Relaxed structures from a DFT study of S on C's site next to interstitial H in C (Fd-3m)

They can include metastable forms, forms that only their symmetry keeps from distorting, and reference structures, such as a clean host or a free molecule. Many lattices were held, and may come from another functional. Learned potentials proposed many of the starting structures, and made any amorphous part.

A supercell with the defect (215 C, 1 H and 1 S atoms, charge +1), relaxed in r2SCAN:
217
Lattice="0 0 10.6793 0 -10.6793 0 10.6793 0 0" pbc="T T T"
C 0.443 -10.234 0.441
C 3.968 -10.234 0.389
C 7.577 -10.241 0.432
C 2.219 -8.45 0.44
C 9.346 -8.455 0.445
C 5.778 -8.442 0.432
C 0.442 -6.674 0.443
C 4.001 -6.668 0.44
C 7.565 -6.673 0.445
C 2.221 -4.897 0.441
C 5.785 -4.897 0.441
C 9.345 -4.898 0.443
C 0.443 -3.119 0.441
C 3.999 -3.13 0.432
C 7.569 -3.121 0.44
C 5.785 -1.371 0.389
C 2.209 -1.341 0.432
C 9.352 -1.339 0.44
C 4.795 -0.544 1.168
C 3.102 -9.34 1.33
C 6.723 -9.295 1.286
C 10.237 -9.343 1.333
C 1.33 -7.56 1.334
C 8.462 -7.557 1.336
C 4.89 -7.547 1.333
C 3.11 -5.78 1.333
C 6.676 -5.782 1.333
C 10.234 -5.785 1.335
C 1.327 -4.012 1.333
C 4.894 -4.011 1.329
C 8.459 -4.01 1.334
C 3.083 -2.256 1.316
C 6.679 -2.237 1.33
C 10.238 -2.23 1.333
C 1.328 -0.446 1.329
C 8.472 -0.45 1.332
C 2.212 -10.229 2.219
C 9.354 -10.235 2.225
C 0.443 -8.451 2.224
C 3.969 -8.399 2.224
C 7.577 -8.442 2.231
C 2.211 -6.66 2.225
C 5.785 -6.665 2.225
C 9.348 -6.671 2.226
C 0.442 -4.897 2.224
C 4.003 -4.894 2.223
C 7.568 -4.897 2.224
C 2.212 -3.128 2.22
C 5.79 -3.127 2.219
C 9.359 -3.129 2.225
C 3.96 -1.379 2.182
C 7.62 -1.371 2.224
C 0.446 -1.337 2.223
S 5.686 -10.333 2.323
C 1.328 -9.338 3.116
C 8.472 -9.342 3.119
C 10.236 -7.56 3.116
C 3.087 -7.534 3.119
C 6.677 -7.547 3.119
C 1.328 -5.778 3.115
C 4.893 -5.778 3.117
C 8.459 -5.783 3.116
C 3.112 -4.006 3.112
C 6.681 -4.011 3.116
C 10.241 -4.011 3.115
C 8.485 -2.253 3.119
C 1.333 -2.228 3.112
C 4.904 -2.25 3.105
C 3.09 -0.436 3.105
H 4.95 -0.392 3.059
C 10.241 -0.447 3.117
C 4.795 -9.178 3.214
C 6.841 -0.544 3.214
C 0.446 -10.233 4.006
C 3.96 -10.192 4.049
C 7.62 -10.234 4.041
C 2.209 -8.442 4.011
C 5.785 -8.399 4.041
C 9.352 -8.45 4.008
C 0.443 -6.67 4.007
C 3.998 -6.659 4.011
C 7.569 -6.667 4.008
C 2.223 -4.891 4.005
C 5.786 -4.894 4.006
C 9.349 -4.897 4.007
C 0.448 -3.117 4.005
C 4.006 -3.119 4.003
C 7.577 -3.13 4.011
C 5.826 -1.38 4.049
C 2.221 -1.334 4.003
C 9.361 -1.342 4.011
C 3.084 -9.326 4.926
C 6.679 -9.34 4.907
C 10.238 -9.342 4.899
C 1.327 -7.557 4.899
C 8.457 -7.562 4.897
C 4.89 -7.534 4.923
C 3.111 -5.776 4.899
C 6.676 -5.78 4.899
C 10.235 -5.784 4.897
C 1.336 -4.003 4.895
C 4.897 -4.006 4.897
C 8.462 -4.012 4.899
C 6.693 -2.256 4.926
C 3.119 -2.221 4.89
C 10.242 -2.229 4.898
C 1.333 -0.443 4.897
C 4.904 -0.436 4.92
C 8.485 -0.449 4.923
C 2.212 -10.23 5.797
C 5.79 -10.229 5.797
C 9.359 -10.235 5.799
C 0.443 -8.451 5.789
C 7.569 -8.45 5.79
C 3.998 -8.442 5.8
C 2.222 -6.67 5.787
C 5.784 -6.66 5.798
C 9.346 -6.673 5.787
C 0.446 -4.894 5.785
C 4.004 -4.891 5.787
C 7.568 -4.897 5.789
C 2.227 -3.113 5.782
C 5.79 -3.128 5.797
C 9.349 -3.118 5.787
C 0.448 -1.336 5.787
C 4.006 -1.334 5.788
C 7.577 -1.341 5.8
C 1.327 -9.342 6.682
C 4.893 -9.338 6.681
C 8.459 -9.344 6.679
C 3.11 -7.557 6.682
C 6.675 -7.56 6.679
C 10.233 -7.563 6.677
C 1.333 -5.782 6.676
C 4.894 -5.778 6.681
C 8.456 -5.786 6.677
C 3.114 -4.003 6.673
C 6.677 -4.012 6.682
C 10.236 -4.006 6.676
C 1.336 -2.225 6.673
C 4.897 -2.228 6.676
C 8.462 -2.229 6.682
C 3.112 -0.443 6.676
C 6.681 -0.446 6.681
C 10.241 -0.445 6.681
C 0.442 -10.234 7.567
C 4.003 -10.233 7.563
C 7.568 -10.234 7.566
C 2.221 -8.451 7.566
C 5.785 -8.451 7.566
C 9.345 -8.453 7.567
C 0.444 -6.673 7.565
C 4.002 -6.67 7.567
C 7.566 -6.674 7.567
C 2.224 -4.894 7.563
C 5.785 -4.897 7.567
C 9.346 -4.896 7.565
C 0.446 -3.116 7.563
C 4.004 -3.117 7.561
C 7.568 -3.119 7.566
C 2.223 -1.336 7.561
C 5.786 -1.337 7.563
C 9.349 -1.337 7.567
C 4.894 -4.011 8.448
C 3.111 -2.229 8.446
C 1.328 -0.445 8.448
C 4.893 -0.447 8.448
C 3.11 -9.343 8.45
C 6.676 -9.343 8.452
C 10.234 -9.344 8.455
C 1.332 -7.563 8.455
C 4.893 -7.56 8.453
C 8.455 -7.564 8.455
C 3.112 -5.784 8.454
C 6.675 -5.785 8.455
C 10.234 -5.785 8.455
C 1.333 -4.006 8.452
C 8.456 -4.007 8.455
C 6.676 -2.23 8.45
C 10.235 -2.227 8.453
C 8.459 -0.446 8.453
C 2.211 -10.235 9.329
C 5.785 -10.235 9.334
C 9.348 -10.236 9.341
C 0.442 -8.453 9.344
C 7.565 -8.455 9.342
C 4.001 -8.45 9.337
C 2.222 -6.673 9.343
C 5.784 -6.671 9.341
C 9.344 -6.675 9.345
C 0.444 -4.896 9.343
C 4.002 -4.897 9.339
C 7.566 -4.898 9.344
C 2.222 -3.118 9.339
C 5.784 -3.129 9.33
C 9.346 -3.118 9.343
C 0.443 -1.337 9.339
C 3.998 -1.342 9.328
C 7.569 -1.339 9.337
C 1.33 -9.344 10.23
C 4.89 -9.342 10.217
C 8.462 -9.346 10.227
C 3.112 -7.562 10.231
C 6.673 -7.557 10.227
C 10.233 -7.564 10.234
C 1.332 -5.786 10.233
C 4.893 -5.783 10.23
C 8.455 -5.786 10.234
C 3.11 -4.012 10.227
C 6.675 -4.01 10.23
C 10.233 -4.007 10.233
C 4.89 -2.253 10.204
C 1.327 -2.229 10.226
C 8.457 -2.227 10.231
C 3.087 -0.449 10.203
C 6.677 -0.45 10.217
C 10.236 -0.446 10.23

A supercell with the defect (215 C and 1 S atoms, charge +2), relaxed in r2SCAN:
216
Lattice="0 0 10.6793 0 -10.6793 0 10.6793 0 0" pbc="T T T"
C 0.442 -10.238 0.444
C 4.007 -10.239 0.442
C 7.568 -10.238 0.443
C 2.223 -8.47 0.442
C 5.803 -8.473 0.438
C 9.342 -8.458 0.444
C 4.094 -6.764 0.355
C 0.43 -6.677 0.443
C 7.569 -6.677 0.442
C 5.8 -4.893 0.443
C 9.34 -4.893 0.442
C 2.136 -4.806 0.356
C 0.427 -3.097 0.439
C 4.007 -3.1 0.443
C 7.568 -3.112 0.444
C 2.223 -1.331 0.443
C 5.788 -1.332 0.444
C 9.341 -1.332 0.443
C 3.115 -9.354 1.335
C 6.683 -9.353 1.335
C 10.226 -9.353 1.334
C 1.303 -7.596 1.328
C 4.927 -7.597 1.341
C 8.455 -7.567 1.335
S 3.116 -5.785 1.334
C 6.684 -5.785 1.335
C 10.225 -5.785 1.335
C 1.303 -3.973 1.341
C 4.927 -3.973 1.329
C 8.455 -4.002 1.335
C 3.115 -2.215 1.335
C 6.683 -2.217 1.334
C 10.226 -2.216 1.336
C 1.333 -0.445 1.335
C 4.897 -0.445 1.335
C 8.455 -0.445 1.335
C 2.223 -10.239 2.226
C 5.788 -10.238 2.225
C 9.341 -10.238 2.225
C 0.427 -8.473 2.23
C 4.007 -8.47 2.226
C 7.568 -8.458 2.225
C 5.8 -6.677 2.226
C 9.34 -6.677 2.226
C 0.429 -4.893 2.227
C 7.569 -4.893 2.226
C 2.223 -3.099 2.227
C 5.803 -3.097 2.23
C 9.341 -3.112 2.225
C 0.442 -1.332 2.225
C 4.007 -1.331 2.227
C 7.568 -1.332 2.225
C 2.136 -6.763 2.313
C 4.093 -4.806 2.313
C 1.331 -9.354 3.119
C 4.899 -9.351 3.119
C 8.454 -9.347 3.116
C 3.121 -7.596 3.147
C 6.681 -7.569 3.119
C 10.225 -7.569 3.119
C 1.303 -5.778 3.147
C 4.927 -5.791 3.146
C 8.455 -5.785 3.117
C 3.108 -3.973 3.147
C 6.684 -4.001 3.119
C 10.228 -4 3.119
C 1.33 -2.218 3.119
C 4.899 -2.216 3.119
C 8.455 -2.222 3.117
C 3.115 -0.445 3.117
C 6.677 -0.445 3.116
C 10.232 -0.445 3.117
C 0.442 -10.238 4.008
C 4.006 -10.238 4.008
C 7.565 -10.235 4.006
C 2.219 -8.473 4.023
C 5.787 -8.457 4.006
C 9.341 -8.458 4.008
C 0.427 -6.681 4.023
C 4.007 -6.677 4.02
C 7.568 -6.675 4.008
C 2.223 -4.893 4.02
C 5.803 -4.889 4.022
C 9.341 -4.894 4.008
C 0.443 -3.113 4.007
C 4.011 -3.097 4.023
C 7.568 -3.112 4.008
C 2.224 -1.332 4.008
C 5.788 -1.331 4.008
C 9.344 -1.334 4.006
C 3.116 -9.353 4.903
C 6.676 -9.346 4.896
C 10.233 -9.346 4.896
C 1.331 -7.569 4.904
C 4.899 -7.569 4.901
C 8.454 -7.566 4.897
C 3.115 -5.785 4.904
C 6.683 -5.785 4.903
C 10.226 -5.784 4.903
C 1.33 -4 4.901
C 4.899 -4.001 4.904
C 8.455 -4.003 4.897
C 3.114 -2.216 4.903
C 6.677 -2.223 4.896
C 10.233 -2.223 4.896
C 1.333 -0.445 4.897
C 4.897 -0.444 4.897
C 8.455 -0.445 4.896
C 2.224 -10.238 5.788
C 5.786 -10.235 5.785
C 9.344 -10.235 5.785
C 0.442 -8.458 5.788
C 4.006 -8.458 5.787
C 7.565 -8.456 5.785
C 2.223 -6.677 5.789
C 5.788 -6.675 5.787
C 9.341 -6.676 5.788
C 0.442 -4.894 5.787
C 4.007 -4.893 5.789
C 7.568 -4.894 5.788
C 2.224 -3.112 5.787
C 5.788 -3.112 5.788
C 9.344 -3.114 5.785
C 0.444 -1.334 5.785
C 4.006 -1.332 5.788
C 7.566 -1.334 5.785
C 1.333 -9.347 6.675
C 4.897 -9.347 6.674
C 8.455 -9.346 6.674
C 3.115 -7.567 6.674
C 6.677 -7.566 6.674
C 10.232 -7.566 6.675
C 1.333 -5.785 6.674
C 4.897 -5.785 6.674
C 8.455 -5.784 6.674
C 3.115 -4.002 6.674
C 6.677 -4.003 6.675
C 10.232 -4.003 6.674
C 1.333 -2.222 6.674
C 4.897 -2.223 6.675
C 8.455 -2.224 6.674
C 3.115 -0.445 6.674
C 6.676 -0.445 6.674
C 10.233 -0.445 6.674
C 0.444 -10.235 7.564
C 4.006 -10.238 7.561
C 7.566 -10.236 7.563
C 2.225 -8.458 7.561
C 5.789 -8.458 7.56
C 9.344 -8.456 7.564
C 0.442 -6.675 7.561
C 4.007 -6.677 7.56
C 7.568 -6.676 7.561
C 2.223 -4.893 7.56
C 5.788 -4.894 7.561
C 9.341 -4.894 7.561
C 0.442 -3.112 7.56
C 4.006 -3.112 7.561
C 7.565 -3.114 7.564
C 2.224 -1.332 7.561
C 5.786 -1.335 7.564
C 9.344 -1.334 7.563
C 3.114 -9.353 8.446
C 1.331 -7.569 8.448
C 4.899 -7.569 8.445
C 3.115 -5.785 8.445
C 6.683 -5.784 8.446
C 10.226 -5.785 8.446
C 1.331 -4.001 8.445
C 4.899 -4 8.448
C 3.116 -2.216 8.446
C 6.677 -9.347 8.452
C 10.233 -9.346 8.453
C 8.455 -7.566 8.452
C 8.454 -4.003 8.452
C 6.676 -2.223 8.453
C 10.233 -2.223 8.452
C 1.333 -0.445 8.452
C 4.897 -0.446 8.452
C 8.455 -0.445 8.453
C 2.225 -10.238 9.341
C 5.789 -10.239 9.34
C 9.344 -10.235 9.342
C 0.443 -8.457 9.342
C 4.011 -8.473 9.325
C 7.569 -8.458 9.34
C 2.223 -6.677 9.328
C 5.804 -6.681 9.325
C 9.342 -6.675 9.341
C 0.427 -4.889 9.326
C 4.007 -4.893 9.328
C 7.568 -4.894 9.341
C 2.219 -3.097 9.326
C 5.787 -3.113 9.342
C 9.341 -3.112 9.341
C 0.442 -1.331 9.341
C 4.006 -1.332 9.341
C 7.565 -1.335 9.342
C 1.331 -9.351 10.23
C 4.899 -9.354 10.23
C 8.455 -9.347 10.232
C 3.109 -7.597 10.202
C 6.684 -7.569 10.23
C 10.228 -7.569 10.23
C 1.303 -5.791 10.202
C 4.927 -5.779 10.202
C 8.455 -5.785 10.232
C 3.121 -3.973 10.202
C 6.681 -4 10.23
C 10.225 -4.001 10.23
C 1.331 -2.216 10.23
C 4.899 -2.218 10.23
C 8.454 -2.223 10.232
C 3.115 -0.445 10.232
C 6.677 -0.446 10.232
C 10.232 -0.445 10.232
